Relaxed structures from a DFT study of a free-standing (101) film of 6 cation layers cut from tetragonal (P42/nmc) HfO2; indexed on a 3.6 × 3.6 × 5.2 Å cell, bare, doped with 1 Y for Hf and 1 interstitial H per 45 Å² cell

They can include metastable forms, forms that only their symmetry keeps from distorting, and reference structures, such as a clean host or a free molecule. Many lattices were held, and may come from another functional. Learned potentials proposed many of the starting structures, and made any amorphous part.

A film (1 H, 23 Hf, 48 O and 1 Y atoms), relaxed in r2SCAN+rVV10:
73
Lattice="7.1306 0 0 3.5653 6.2695 0 0 0 31.5" pbc="T T F"
O 3.572 0.249 6.976
O 7.136 0.248 6.98
O 5.359 3.675 7.164
O 8.928 3.673 7.167
Hf 3.578 4.622 7.797
Hf 7.142 4.623 7.798
Hf 1.801 1.403 7.897
Hf 5.365 1.4 7.894
O 3.582 2.297 8.478
O 7.144 2.302 8.471
O 5.36 5.791 8.701
O 8.919 5.791 8.701
O 3.575 4.423 9.861
O 7.142 4.422 9.865
O 1.795 1.639 10.098
O 5.366 1.634 10.101
Hf 3.581 2.534 10.697
Hf 7.144 2.536 10.692
Hf 5.361 5.632 10.75
Hf 8.927 5.637 10.752
O 3.576 0.247 11.325
O 7.147 0.241 11.337
O 5.355 3.747 11.584
O 8.928 3.745 11.58
O 3.583 2.346 12.782
O 7.138 2.351 12.773
O 5.364 5.863 13.063
O 8.923 5.874 13.052
Hf 3.577 0.475 13.643
Hf 7.145 0.479 13.637
Hf 8.923 3.589 13.648
Hf 5.362 3.595 13.665
O 3.568 4.459 14.24
O 7.152 4.449 14.254
O 1.786 1.723 14.512
O 5.37 1.714 14.521
O 3.559 0.306 15.699
O 7.166 0.304 15.711
O 8.932 3.814 15.99
O 5.352 3.855 15.967
Hf 5.357 1.545 16.579
Hf 1.788 1.564 16.581
Hf 3.568 4.7 16.554
Hf 7.154 4.695 16.585
O 3.592 2.417 17.185
O 7.119 2.434 17.15
O 5.39 5.93 17.446
O 8.904 5.957 17.427
O 3.503 4.564 18.622
O 7.255 4.517 18.665
O 5.365 1.738 18.919
O 1.771 1.82 18.861
Hf 7.114 2.633 19.525
Hf 3.582 2.659 19.469
Hf 5.315 5.808 19.472
Hf 8.922 5.753 19.535
O 3.512 0.407 20.091
O 7.159 0.409 20.113
O 5.339 3.919 20.236
O 9.018 3.82 20.453
O 3.887 2.433 21.504
O 7.008 2.605 21.6
O 5.414 5.838 21.788
O 8.835 5.982 21.766
Hf 3.515 0.608 22.294
Hf 5.354 3.796 22.314
Y 7.164 0.571 22.518
Hf 8.857 3.751 22.482
O 3.542 4.52 23.135
O 1.949 1.818 23.189
O 7.143 4.622 23.233
O 5.237 1.792 23.584
H 5.082 1.925 24.524

A film (1 H, 23 Hf, 48 O and 1 Y atoms), relaxed in r2SCAN+rVV10:
73
Lattice="7.1306 0 0 3.5653 6.2695 0 0 0 31.6" pbc="T T F"
O 3.559 0.247 7.006
O 7.119 0.248 7.005
O 5.349 3.678 7.191
O 8.914 3.669 7.197
Hf 3.567 4.623 7.826
Hf 7.129 4.622 7.826
Hf 1.791 1.409 7.925
Hf 5.357 1.395 7.921
O 3.574 2.3 8.501
O 7.13 2.299 8.504
O 5.342 5.792 8.728
O 8.91 5.79 8.731
O 3.561 4.422 9.892
O 7.13 4.423 9.89
O 1.787 1.642 10.122
O 5.351 1.63 10.133
Hf 3.571 2.534 10.722
Hf 7.132 2.535 10.723
Hf 5.35 5.631 10.775
Hf 8.915 5.638 10.784
O 3.56 0.243 11.361
O 7.14 0.246 11.358
O 5.348 3.748 11.609
O 8.91 3.742 11.61
O 3.578 2.35 12.805
O 7.118 2.349 12.807
O 5.348 5.854 13.098
O 8.916 5.879 13.076
Hf 3.562 0.478 13.67
Hf 7.136 0.478 13.67
Hf 5.349 3.597 13.693
Hf 8.914 3.583 13.675
O 3.549 4.451 14.281
O 7.149 4.453 14.278
O 1.785 1.724 14.537
O 5.346 1.71 14.55
O 3.527 0.305 15.733
O 7.171 0.306 15.732
O 8.913 3.792 16.032
O 5.35 3.863 15.979
Hf 5.349 1.541 16.597
Hf 1.784 1.569 16.627
Hf 3.556 4.694 16.591
Hf 7.142 4.694 16.591
O 3.607 2.423 17.205
O 7.09 2.421 17.207
O 8.915 5.945 17.416
O 5.347 5.927 17.487
O 3.474 4.532 18.675
O 7.224 4.533 18.673
O 1.784 1.89 18.864
O 5.348 1.68 18.974
Hf 3.582 2.632 19.545
Hf 7.116 2.632 19.545
Hf 5.349 5.688 19.503
Hf 8.914 5.772 19.527
O 3.466 0.39 20.125
O 7.232 0.39 20.124
O 5.35 3.816 20.26
O 8.913 3.898 20.512
O 5.349 0.056 21.584
O 3.607 2.466 21.65
O 7.091 2.466 21.651
O 5.348 5.852 21.792
Hf 3.521 0.498 22.337
Hf 7.176 0.498 22.338
Hf 8.914 3.562 22.511
Y 5.349 3.712 22.501
O 3.346 4.769 23.141
O 7.352 4.77 23.141
O 1.784 1.64 23.305
O 5.348 1.496 23.637
H 5.348 1.409 24.595

A film (1 H, 23 Hf, 48 O and 1 Y atoms), relaxed in r2SCAN+rVV10:
73
Lattice="7.1306 0 0 3.5653 6.2695 0 0 0 31.7" pbc="T T F"
O 7.647 5.985 7.002
O 7.124 0.317 7.099
O 5.125 3.5 7.22
O 8.9 3.475 7.631
Hf 5.214 1.125 7.881
Hf 6.887 4.387 7.96
Hf 3.54 4.633 8.011
Hf 1.447 1.457 8.214
O 5.334 5.711 8.672
O 3.488 1.654 8.8
O 6.806 2.334 8.77
O 9.354 5.9 9.154
O 4.005 3.999 9.903
O 7.132 4.567 9.979
O 1.458 1.454 10.283
Hf 5.217 5.529 10.832
O 5.294 1.585 10.94
Hf 3.323 2.336 10.915
Hf 6.992 2.684 11.014
Hf 8.671 5.745 11.111
O 8.891 3.72 11.588
O 3.246 0.306 11.66
O 3.517 5.906 11.787
O 5.787 3.991 12.079
O 7.585 2.016 12.871
O 3.565 2.572 12.95
O 8.614 5.753 13.255
Hf 8.803 3.556 13.774
Hf 6.892 0.365 13.886
O 5.314 5.889 13.902
Hf 3.462 0.692 13.994
Hf 5.123 3.773 14.075
O 5.343 1.756 14.566
O 3.268 4.597 14.621
O 7.1 3.944 14.735
O 2.233 2.018 15.041
O 4.047 0.044 15.849
O 7.137 0.6 15.914
O 5.068 3.788 16.219
Hf 5.264 1.575 16.764
O 8.895 3.92 16.85
Hf 6.914 4.66 16.864
Hf 3.466 4.999 16.931
Hf 1.567 1.815 17.014
O 5.372 6.064 17.501
O 6.859 2.629 17.564
O 3.542 1.981 17.688
O 5.827 0.034 18.03
O 4.029 4.381 18.792
O 7.173 4.898 18.902
O 1.522 1.826 19.186
Hf 5.27 5.916 19.661
O 5.352 1.92 19.766
Hf 3.392 2.686 19.756
Hf 7.038 3.042 19.951
Hf 8.8 6.082 20.083
O 8.998 4.014 20.504
O 3.324 0.634 20.591
O 0.069 0.113 20.722
O 5.686 4.365 20.887
O 3.707 2.865 21.787
O 7.231 2.69 21.905
O 8.659 5.921 22.22
Hf 9.048 3.835 22.697
Hf 3.623 1.051 22.779
Hf 5.424 3.878 22.872
Y 7.257 0.678 23.019
O 5.765 5.879 23.068
O 3.56 4.671 23.547
O 2.022 2.035 23.597
O 5.252 1.901 23.69
O 7.326 4.039 24.016
H 7.296 4.715 24.698

A film (1 H, 23 Hf, 48 O and 1 Y atoms), relaxed in r2SCAN+rVV10:
73
Lattice="7.1306 0 0 3.5653 6.2695 0 0 0 30.8" pbc="T T F"
O 3.551 0.18 6.994
O 7.142 0.18 7
O 5.395 3.602 7.198
O 8.956 3.616 7.188
Hf 3.6 4.558 7.818
Hf 7.171 4.561 7.828
Hf 1.867 1.328 7.905
Hf 5.425 1.362 7.928
O 3.62 2.234 8.496
O 7.2 2.227 8.502
O 5.367 5.728 8.73
O 8.923 5.741 8.722
O 3.574 4.356 9.878
O 7.144 4.353 9.891
O 1.859 1.567 10.133
O 5.399 1.6 10.13
Hf 3.619 2.484 10.743
Hf 7.21 2.459 10.718
Hf 5.415 5.6 10.773
Hf 8.995 5.572 10.765
O 7.194 0.199 11.314
O 3.648 0.162 11.384
O 5.325 3.714 11.62
O 8.939 3.697 11.614
O 3.498 2.27 12.828
O 7.135 2.273 12.78
O 9.052 5.805 13.093
O 5.382 5.89 13.105
Hf 5.456 3.573 13.648
Hf 3.687 0.361 13.653
Hf 7.206 0.466 13.729
Hf 9.014 3.577 13.701
O 7.205 4.458 14.06
O 3.687 4.371 14.366
O 5.357 1.677 14.484
O 1.635 1.778 14.683
O 3.548 0.204 15.708
O 7.006 0.237 15.826
O 5.582 3.772 16.008
O 8.915 4.119 16.071
Hf 5.459 1.62 16.501
Hf 3.733 4.562 16.61
Hf 1.862 1.468 16.676
O 3.603 2.466 16.822
Hf 7.201 4.765 16.835
O 7.248 2.379 17.344
O 5.328 5.842 17.484
O 5.012 0.08 17.854
H 5.106 1.438 18.705
O 3.283 4.381 18.705
O 5.265 2.401 18.914
O 7.197 4.517 18.941
O 2.02 1.824 18.966
Hf 7.32 2.538 19.593
Hf 9.001 5.55 19.732
Y 5.427 5.873 19.725
O 6.991 0.533 19.789
Hf 3.538 2.751 20.03
O 3.897 0.619 20.425
O 8.847 3.687 20.742
O 4.871 4.114 20.901
O 6.716 2.387 21.595
O 1.806 0.285 22.008
O 9.191 5.875 21.958
O 3.431 2.516 22.139
Hf 3.84 0.497 22.499
Hf 5.31 3.608 22.778
Hf 9.068 3.848 22.841
Hf 7.215 0.872 22.854
O 7.09 4.77 23.141
O 5.284 1.643 23.607
O 3.7 4.697 23.571
O 8.288 2.27 23.806

A film (1 H, 23 Hf, 48 O and 1 Y atoms), relaxed in r2SCAN+rVV10:
73
Lattice="7.1306 0 0 3.5653 6.2695 0 0 0 30.7" pbc="T T F"
O 3.547 0.29 7.007
O 7.113 0.288 7.002
O 5.337 3.718 7.187
O 8.898 3.712 7.192
Hf 3.553 4.662 7.825
Hf 7.116 4.661 7.821
Hf 1.775 1.444 7.923
Hf 5.337 1.437 7.919
O 3.558 2.345 8.495
O 7.116 2.336 8.502
O 5.328 5.829 8.728
O 8.9 5.83 8.726
O 3.544 4.463 9.895
O 7.118 4.462 9.885
O 1.776 1.681 10.119
O 5.334 1.671 10.128
Hf 3.557 2.574 10.724
Hf 7.118 2.574 10.714
Hf 5.338 5.67 10.777
Hf 8.907 5.674 10.778
O 3.552 0.274 11.359
O 7.127 0.294 11.351
O 5.333 3.786 11.608
O 8.889 3.779 11.61
O 3.55 2.382 12.799
O 7.092 2.395 12.806
O 5.331 5.897 13.095
O 8.918 5.909 13.071
Hf 3.561 0.508 13.66
Hf 7.125 0.528 13.663
Hf 5.367 3.626 13.694
Hf 8.905 3.628 13.677
O 3.557 4.462 14.295
O 7.148 4.512 14.268
O 5.317 1.742 14.548
O 1.737 1.769 14.539
O 7.083 0.335 15.719
O 3.486 0.365 15.715
O 5.391 3.851 15.986
O 8.898 3.839 16.064
Hf 3.6 4.723 16.532
Hf 1.837 1.598 16.614
Hf 5.37 1.575 16.609
Hf 7.148 4.779 16.659
O 3.619 2.5 17.23
O 7.144 2.352 17.305
O 5.325 5.947 17.408
O 8.747 6.027 17.459
O 3.496 4.677 18.6
O 6.99 4.49 18.744
O 1.927 1.717 18.911
O 5.32 1.861 19.155
Hf 3.587 2.883 19.525
Hf 5.241 5.767 19.476
Hf 7.279 2.576 19.554
Y 8.834 5.814 19.712
O 7.278 0.553 20.366
O 9.005 3.689 20.53
O 4.812 4.196 20.651
O 6.763 6.244 20.674
H 4.869 1.729 21.265
O 6.825 2.78 21.539
O 4.046 2.118 21.595
O 8.927 6.002 22.083
Hf 7.027 0.952 22.546
Hf 3.228 0.361 22.631
Hf 8.753 3.872 22.589
Hf 5.187 3.715 22.738
O 4.956 5.795 22.794
O 1.77 1.867 22.958
O 7.072 4.693 23.396
O 3.339 3.958 23.469
O 5.754 1.953 23.698

A film (1 H, 23 Hf, 48 O and 1 Y atoms), relaxed in r2SCAN+rVV10:
73
Lattice="7.1306 0 0 3.5653 6.2695 0 0 0 31.1" pbc="T T F"
O 7.651 5.983 7
O 7.13 0.313 7.098
O 5.131 3.498 7.219
O 8.905 3.473 7.63
Hf 5.219 1.122 7.879
Hf 6.892 4.385 7.96
Hf 3.546 4.63 8.01
Hf 1.452 1.454 8.212
O 5.34 5.708 8.674
O 3.493 1.654 8.797
O 6.812 2.33 8.767
O 9.357 5.896 9.151
O 4.01 3.997 9.901
O 7.136 4.561 9.98
O 1.465 1.453 10.282
Hf 5.222 5.526 10.834
O 5.299 1.583 10.934
Hf 3.33 2.334 10.911
Hf 6.998 2.679 11.013
Hf 8.677 5.743 11.108
O 8.897 3.719 11.587
O 3.254 0.304 11.654
O 3.52 5.906 11.782
O 5.789 3.984 12.079
O 7.587 2.016 12.873
O 3.573 2.57 12.948
O 8.62 5.756 13.259
Hf 8.809 3.559 13.767
Hf 6.902 0.361 13.89
O 5.321 5.886 13.876
Hf 3.463 0.693 13.988
Hf 5.129 3.775 14.074
O 5.352 1.759 14.579
O 3.277 4.587 14.616
O 7.105 3.953 14.733
O 2.233 2.022 15.034
O 3.997 0.07 15.857
O 7.183 0.563 15.901
O 5.074 3.808 16.241
Hf 5.246 1.594 16.766
O 8.909 3.917 16.834
Hf 6.942 4.634 16.851
Hf 1.588 1.802 17.003
Hf 3.467 5.001 16.963
O 6.897 2.597 17.489
O 5.392 6.033 17.541
O 3.533 2.05 17.725
O 5.789 0.05 17.927
O 7.144 4.772 18.923
O 3.839 4.502 18.979
O 1.514 1.804 19.211
Hf 5.411 5.888 19.644
O 5.339 2.017 19.655
Hf 3.391 2.65 19.858
Hf 7.034 2.962 20.066
Y 8.928 5.984 20.07
O 3.337 0.664 20.677
O 0.354 0.09 20.935
O 8.887 3.82 20.859
O 5.883 4.425 21.035
O 3.885 2.884 21.898
O 6.768 2.327 22.01
H 5.979 5.521 21.996
O 8.895 6.118 22.424
Hf 7.384 0.546 22.86
Hf 3.741 1.139 22.881
Hf 9.095 3.954 22.941
O 5.779 5.916 22.91
Hf 5.582 3.694 23.119
O 1.874 1.947 23.444
O 3.663 4.832 23.668
O 7.384 4.166 23.866
O 5.033 2.026 24.1

A film (1 H, 23 Hf, 48 O and 1 Y atoms), relaxed in r2SCAN+rVV10:
73
Lattice="7.1306 0 0 3.5653 6.2695 0 0 0 30.9" pbc="T T F"
O 3.574 0.223 7.003
O 7.16 0.226 7.045
O 5.367 3.628 7.22
O 8.965 3.662 7.197
Hf 3.594 4.589 7.837
Hf 1.826 1.35 7.927
Hf 5.403 1.401 7.947
Hf 7.169 4.601 7.852
O 7.189 2.305 8.491
O 3.59 2.245 8.551
O 5.403 5.76 8.746
O 8.912 5.765 8.74
O 3.609 4.404 9.885
O 7.143 4.396 9.932
O 5.421 1.62 10.124
O 1.789 1.576 10.164
Hf 3.594 2.495 10.731
Hf 7.179 2.516 10.747
Hf 5.394 5.625 10.808
Hf 8.949 5.611 10.78
O 3.633 0.261 11.328
O 7.146 0.163 11.453
O 5.342 3.697 11.618
O 8.972 3.729 11.597
O 3.512 2.297 12.84
O 7.19 2.327 12.804
O 5.471 5.87 13.077
O 8.872 5.794 13.179
Hf 5.396 3.551 13.645
Hf 7.172 0.396 13.716
Hf 8.994 3.577 13.688
Hf 3.609 0.488 13.754
O 3.673 4.493 14.061
O 7.13 4.326 14.447
O 5.356 1.72 14.536
O 1.737 1.671 14.595
O 7.118 0.189 15.818
O 3.51 0.263 15.869
O 9.142 3.917 15.888
O 5.319 3.906 16.322
Hf 1.787 1.492 16.619
Hf 7.333 4.566 16.551
Y 5.37 1.553 16.739
Hf 3.601 4.736 16.964
O 7.349 2.545 17.241
O 3.368 2.458 17.55
O 8.814 5.669 17.774
O 5.015 6.174 17.834
H 5.86 3.953 18.317
O 6.616 4.413 18.724
O 3.655 4.55 19.115
O 5.422 1.849 19.172
O 1.689 1.777 19.529
Hf 3.536 2.558 19.682
Hf 8.951 5.864 19.8
Hf 5.287 5.893 19.879
Hf 7.115 2.694 20.044
O 3.591 0.371 20.159
O 7.019 0.456 20.614
O 8.611 4.074 20.622
O 5.538 3.994 20.9
O 3.429 2.619 21.743
O 7.304 2.511 22.08
O 1.792 0.005 22.185
O 8.75 6.044 22.195
Hf 6.928 0.574 22.725
Hf 8.845 3.836 22.773
Hf 3.451 0.993 22.904
Hf 5.403 3.871 22.879
O 3.575 4.801 23.396
O 5.318 1.911 23.588
O 7.098 4.651 23.6
O 2.163 2.15 23.897

A film (1 H, 23 Hf, 48 O and 1 Y atoms), relaxed in r2SCAN+rVV10:
73
Lattice="7.1306 0 0 3.5653 6.2695 0 0 0 30.6" pbc="T T F"
O 6.947 0.161 6.992
O 3.542 0.22 7.18
O 8.909 3.574 7.28
O 5.404 3.689 7.257
Hf 7.146 4.546 7.885
Hf 5.446 1.28 7.98
Hf 1.917 1.467 8.036
Hf 3.579 4.602 7.95
O 3.665 2.348 8.544
O 7.171 2.199 8.635
O 8.978 5.71 8.835
O 5.189 5.802 8.804
O 7.141 4.418 9.903
O 3.466 4.336 10.092
O 5.366 1.522 10.206
O 1.895 1.663 10.204
Hf 3.689 2.444 10.819
Hf 7.159 2.46 10.837
Hf 5.409 5.636 10.815
Hf 8.953 5.557 10.892
O 7.203 0.267 11.351
O 3.607 0.224 11.48
O 5.465 3.702 11.556
O 8.57 3.724 11.876
O 3.562 2.57 12.871
O 6.744 2.122 12.986
O 5.298 5.697 13.102
O 9.109 5.765 13.286
Hf 5.429 3.63 13.598
Y 3.59 0.419 13.842
Hf 7.266 0.388 13.851
Hf 9.061 3.679 13.918
O 7.137 4.332 14.478
O 1.747 1.712 14.665
O 3.75 4.394 14.677
O 4.953 2.008 14.974
H 4.202 2.563 15.258
O 6.913 0.41 15.865
O 3.426 0.233 16.084
O 8.962 3.841 16.197
O 5.412 3.845 16.658
Hf 1.855 1.568 16.782
Hf 7.222 4.674 16.874
Hf 3.611 4.782 16.925
Hf 5.455 1.614 17.052
O 3.542 2.426 17.479
O 7.264 2.412 17.556
O 8.963 5.944 17.786
O 5.046 6.121 17.792
O 7.072 4.631 18.936
O 3.548 4.544 19.014
O 5.368 1.84 19.185
O 1.827 1.784 19.372
Hf 3.587 2.682 19.828
Hf 7.174 2.721 19.833
Hf 5.349 5.832 19.854
Hf 8.931 5.778 19.882
O 3.615 0.409 20.486
O 7.103 0.438 20.467
O 5.376 3.906 20.711
O 8.845 3.923 20.702
O 7.145 2.533 21.886
O 3.532 2.558 21.863
O 8.932 6.002 22.126
O 5.347 6.055 22.059
Hf 3.582 0.66 22.672
Hf 7.144 0.651 22.675
Hf 5.348 3.716 22.766
Hf 8.909 3.705 22.78
O 3.582 4.655 23.412
O 7.117 4.668 23.405
O 1.787 1.809 23.608
O 5.316 1.814 23.568

A film (1 H, 23 Hf, 48 O and 1 Y atoms), relaxed in r2SCAN+rVV10:
73
Lattice="7.1306 0 0 3.5653 6.2695 0 0 0 30.9" pbc="T T F"
O 0.315 0.184 6.983
O 3.625 0.292 7.137
O 8.946 3.681 7.239
O 5.45 3.625 7.264
Hf 3.626 4.64 7.902
Hf 7.218 4.608 7.864
Hf 1.807 1.311 7.98
Hf 5.288 1.493 8.026
O 7.162 2.195 8.615
O 3.592 2.402 8.58
O 9.086 5.835 8.722
O 5.405 5.723 8.844
O 7.285 4.417 9.879
O 3.577 4.464 10.003
O 1.897 1.571 10.203
O 5.319 1.575 10.227
Hf 7.19 2.523 10.74
Hf 3.598 2.591 10.839
Hf 9.016 5.635 10.809
Hf 5.403 5.645 10.883
O 7.22 0.322 11.444
O 3.649 0.036 11.597
O 5.389 3.732 11.601
O 8.926 3.697 11.594
O 3.42 2.233 12.905
O 7.203 2.424 12.853
O 9.165 5.689 13.144
O 5.364 5.894 13.385
Hf 8.889 3.469 13.644
Hf 3.816 0.323 13.792
Hf 7.208 0.634 13.806
Y 5.452 3.634 13.879
O 5.39 1.557 14.588
O 7.417 4.569 14.574
O 3.393 4.005 14.78
O 1.367 1.88 14.944
H 3.082 4.961 15.037
O 10.339 6.152 15.781
O 3.498 0.482 15.866
O 5.579 3.685 16.229
Hf 5.435 1.459 16.71
O 8.919 3.793 16.902
Hf 7.198 4.869 16.893
Hf 1.974 1.687 16.962
Hf 3.823 4.521 16.996
O 3.832 2.478 17.558
O 5.337 5.95 17.562
O 7.14 1.849 17.653
O 8.489 6.171 17.967
O 6.642 4.253 18.803
O 3.578 4.751 18.964
O 2.044 1.681 19.164
Hf 5.436 5.778 19.724
O 5.348 1.815 19.797
Hf 7.341 2.589 19.77
Hf 3.616 2.845 19.98
Hf 9.124 5.956 19.998
O 7.391 0.541 20.55
O 8.871 3.947 20.477
O 7.153 6.205 20.676
O 4.895 4.207 20.993
O 3.059 2.251 21.814
O 7.05 2.804 21.78
O 9.172 5.941 22.146
Hf 3.763 0.495 22.709
Hf 7.166 1.054 22.795
Hf 8.952 3.741 22.817
O 5.31 6.148 22.769
Hf 5.389 3.987 22.941
O 5.259 1.843 23.458
O 7.257 4.816 23.505
O 3.559 4.239 23.66
O 8.32 2.221 23.917

A film (1 H, 23 Hf, 48 O and 1 Y atoms), relaxed in r2SCAN+rVV10:
73
Lattice="7.1306 0 0 3.5653 6.2695 0 0 0 30.8" pbc="T T F"
O 7.544 5.939 6.982
O 7.083 0.182 7.058
O 5.089 3.485 7.214
O 8.847 3.43 7.537
Hf 5.153 1.049 7.853
Hf 6.86 4.31 7.974
Hf 3.483 4.546 7.978
Hf 1.412 1.401 8.101
O 6.789 2.22 8.636
O 3.434 1.689 8.712
O 5.311 5.677 8.673
O 9.214 5.813 9.104
O 3.856 4.022 9.925
O 7.066 4.345 10.018
O 1.448 1.491 10.21
Hf 5.179 5.544 10.747
O 5.244 1.601 10.777
Hf 3.278 2.257 10.858
Hf 6.989 2.519 11.079
Hf 8.717 5.713 11.111
O 3.274 0.202 11.438
O 8.894 3.692 11.707
O 3.541 6.2 11.66
O 5.528 3.906 11.997
H 4.752 3.316 12.242
O 3.631 2.406 12.943
O 7.254 2.255 13.103
O 8.752 5.971 13.222
O 5.356 6.012 13.725
Hf 8.934 3.601 13.853
Hf 7.014 0.391 14.089
Hf 3.539 0.571 14.25
Y 5.41 3.744 14.307
O 3.353 4.599 14.684
O 7.398 4.531 14.816
O 5.369 1.606 15.012
O 2.094 2.012 15.024
O 7.338 0.413 16.138
O 3.506 0.359 16.273
O 5.381 3.942 16.514
O 8.995 3.851 16.845
Hf 5.404 1.637 17.102
Hf 1.857 1.679 17.118
Hf 7.216 4.753 17.139
Hf 3.613 4.846 17.164
O 7.127 2.488 17.713
O 3.697 2.467 17.758
O 9.017 6.081 17.946
O 5.348 6.038 18.039
O 3.575 4.641 19.213
O 7.232 4.655 19.193
O 1.84 1.912 19.404
O 5.42 1.826 19.523
Hf 3.63 2.739 20.025
Hf 7.195 2.752 20.04
Hf 5.409 5.855 20.086
Hf 8.979 5.866 20.093
O 3.598 0.485 20.683
O 7.224 0.482 20.694
O 5.414 3.972 20.891
O 8.959 3.961 20.941
O 3.65 2.602 22.079
O 7.16 2.594 22.086
O 5.413 6.059 22.344
O 8.974 6.113 22.273
Hf 3.628 0.725 22.891
Hf 7.199 0.708 22.891
Hf 5.41 3.762 22.972
Hf 8.971 3.771 22.991
O 3.61 4.719 23.617
O 7.208 4.712 23.62
O 1.845 1.869 23.785
O 5.397 1.865 23.818

A film (1 H, 23 Hf, 48 O and 1 Y atoms), relaxed in r2SCAN+rVV10:
73
Lattice="7.1306 0 0 3.5653 6.2695 0 0 0 31" pbc="T T F"
O 10.097 6.037 6.975
O 5.35 4.073 7.24
O 9.041 3.452 7.421
O 3.47 0.159 7.484
Hf 7.174 4.272 7.989
Hf 5.38 0.914 8.105
O 7.078 2.121 8.084
Hf 3.614 4.54 8.081
Hf 1.948 1.501 8.231
O 3.845 2.351 8.727
O 8.822 5.435 9.136
O 4.821 6.021 9.14
O 6.626 4.021 9.937
O 1.799 2.125 10.233
O 5.653 1.429 10.309
O 3.525 4.337 10.465
Hf 3.852 2.339 10.79
Hf 5.399 5.352 10.985
O 3.546 0.207 11.053
Hf 9.116 5.682 11.156
Hf 7.201 2.494 11.255
O 0.285 0.35 11.759
O 5.32 3.425 12.024
O 8.375 4.03 12.13
H 2.418 1.333 12.453
O 3.019 2.021 12.789
O 5.354 0.138 13.235
O 5.638 5.746 13.292
O 7.097 2.315 13.437
O 3.554 4.417 13.945
Hf 0.206 0.279 13.956
Hf 8.937 3.413 14.07
Hf 5.533 3.694 14.115
Hf 3.672 0.426 14.297
O 7.368 4.588 14.71
O 1.829 1.479 14.874
O 4.8 2.051 15.074
O 6.712 0.09 15.919
O 5.316 4.528 16.122
O 9.162 3.829 16.26
O 3.644 0.276 16.371
Hf 5.404 1.355 17.018
O 7.002 2.537 16.955
Hf 7.303 4.556 16.951
Y 1.93 1.656 17.08
Hf 3.641 4.757 17.251
O 3.924 2.67 17.735
O 8.912 5.733 18.04
O 4.842 6.181 18.193
O 6.694 4.3 18.932
O 5.667 1.71 19.32
O 1.803 2.405 19.27
O 3.513 4.571 19.495
Hf 3.783 2.55 19.888
O 3.593 0.445 20.048
Hf 5.461 5.594 20.018
Hf 9.134 5.959 20.113
Hf 7.243 2.76 20.216
O 7.437 0.577 20.75
O 5.335 3.712 21.036
O 8.409 4.317 21.143
O 3.105 2.406 21.861
O 5.401 0.383 22.21
O 5.654 5.956 22.256
O 7.121 2.58 22.371
Hf 7.446 0.565 22.814
Hf 8.913 3.668 23.015
Hf 3.673 0.917 23.137
Hf 5.575 3.907 23.064
O 3.553 4.823 23.393
O 7.33 4.79 23.816
O 1.774 1.706 23.922
O 4.808 2.315 24.025
